Relaxed structures: WRh8

Films of WRh8 were cut with (100) or (110) faces. Each has the bulk's composition, and bare surfaces. Indices refer to the conventional cell of the ordered crystal (I4/mmm). On the cubic axes of the simpler crystal in which Rh and W aren't told apart, (100) is of the type {110} and (110) is of the type {100}. The in-plane lattice was held at the bulk's, and all atoms relaxed.

WRh8 (I4/mmm), relaxed in r2SCAN+D3(BJ):
{"group": "I4/mmm", "cell": {"a": 8.068, "c": 3.8}, "sites": [["Rh", "8h", 0.1627, 0.1627, 0.5], ["Rh", "8i", 0, 0.3314, 0], ["W", "2a", 0, 0, 0]]}

The (100) surface of WRh8 (I4/mmm), 8.1 Å film, relaxed in r2SCAN:
18
Lattice="8.1003 0 0 0 3.8146 0 0 0 19.7429" pbc="T T F"
Rh 0 0 6.621
Rh 2.738 0 6.584
Rh 5.362 0 6.584
Rh 1.363 1.907 7.88
W 4.05 1.907 7.863
Rh 6.737 1.907 7.88
Rh 2.738 0 9.128
Rh 5.362 0 9.128
Rh 0 0 9.197
Rh 4.05 1.907 10.546
Rh 1.312 1.907 10.615
Rh 6.788 1.907 10.615
W 0 0 11.88
Rh 2.687 0 11.863
Rh 5.414 0 11.863
Rh 4.05 1.907 13.121
Rh 1.312 1.907 13.159
Rh 6.788 1.907 13.159

The (100) surface of WRh8 (I4/mmm), 8.1 Å film, relaxed in PBEsol:
18
Lattice="8.0596 0 0 0 3.7962 0 0 0 19.7429" pbc="T T F"
Rh 0 0 6.635
Rh 2.717 0 6.603
Rh 5.342 0 6.603
Rh 1.352 1.898 7.888
W 4.03 1.898 7.869
Rh 6.708 1.898 7.888
Rh 2.72 0 9.141
Rh 5.339 0 9.141
Rh 0 0 9.2
Rh 4.03 1.898 10.543
Rh 1.309 1.898 10.602
Rh 6.75 1.898 10.602
W 0 0 11.874
Rh 2.678 0 11.854
Rh 5.381 0 11.854
Rh 1.312 1.898 13.14
Rh 4.03 1.898 13.108
Rh 6.747 1.898 13.14

The (100) surface of WRh8 (I4/mmm), 8.1 Å film, relaxed in r2SCAN+D3(BJ):
18
Lattice="8.0687 0 0 0 3.7995 0 0 0 19.7429" pbc="T T F"
Rh 0 0 6.619
Rh 2.725 0 6.583
Rh 5.344 0 6.583
Rh 1.356 1.9 7.883
W 4.034 1.9 7.864
Rh 6.713 1.9 7.883
Rh 2.725 0 9.129
Rh 5.343 0 9.129
Rh 0 0 9.198
Rh 4.034 1.9 10.545
Rh 1.309 1.9 10.614
Rh 6.76 1.9 10.614
W 0 0 11.879
Rh 2.679 0 11.86
Rh 5.39 0 11.86
Rh 4.034 1.9 13.123
Rh 1.31 1.9 13.159
Rh 6.759 1.9 13.159

The (110) surface of WRh8 (I4/mmm), 11.4 Å film, relaxed in r2SCAN:
18
Lattice="6.037 0.0003 0 -1.2054 3.6191 0 0 0 22.4796" pbc="T T F"
Rh 0 0 6.549
Rh 3.618 1.205 6.569
Rh 1.214 2.415 6.569
Rh 1.766 0.588 8.386
W -0.603 1.81 8.352
Rh 3.066 3.031 8.386
Rh 0 0 10.241
Rh 3.635 1.211 10.272
Rh 1.196 2.409 10.272
Rh 1.799 0.599 12.208
Rh -0.603 1.81 12.239
Rh 3.032 3.02 12.208
W 0 0 14.128
Rh 3.668 1.222 14.094
Rh 1.163 2.398 14.094
Rh 1.817 0.605 15.91
Rh -0.603 1.81 15.93
Rh 3.015 3.014 15.91

The (110) surface of WRh8 (I4/mmm), 11.4 Å film, relaxed in PBEsol:
18
Lattice="6.0067 0 0 -1.1995 3.6017 0 0 0 22.4796" pbc="T T F"
Rh 0 0 6.57
Rh 3.597 1.198 6.588
Rh 1.21 2.404 6.588
Rh 1.765 0.588 8.399
W -0.6 1.801 8.363
Rh 3.042 3.014 8.399
Rh 0 0 10.25
Rh 3.615 1.204 10.28
Rh 1.192 2.398 10.28
Rh 1.792 0.597 12.199
Rh -0.6 1.801 12.229
Rh 3.015 3.005 12.199
W 0 0 14.116
Rh 3.642 1.213 14.081
Rh 1.165 2.389 14.081
Rh 1.81 0.603 15.892
Rh -0.6 1.801 15.91
Rh 2.997 2.999 15.892

The (110) surface of WRh8 (I4/mmm), 11.4 Å film, relaxed in r2SCAN+D3(BJ):
18
Lattice="6.0134 0.0004 0 -1.2006 3.6048 0 0 0 22.4796" pbc="T T F"
Rh 0 0 6.551
Rh 3.603 1.2 6.57
Rh 1.21 2.405 6.57
Rh 1.761 0.586 8.392
W -0.6 1.802 8.359
Rh 3.052 3.019 8.392
Rh 0 0 10.244
Rh 3.62 1.206 10.276
Rh 1.193 2.4 10.276
Rh 1.793 0.597 12.204
Rh -0.6 1.802 12.235
Rh 3.02 3.008 12.204
W 0 0 14.12
Rh 3.652 1.216 14.088
Rh 1.16 2.389 14.088
Rh 1.81 0.603 15.91
Rh -0.6 1.802 15.929
Rh 3.003 3.002 15.91
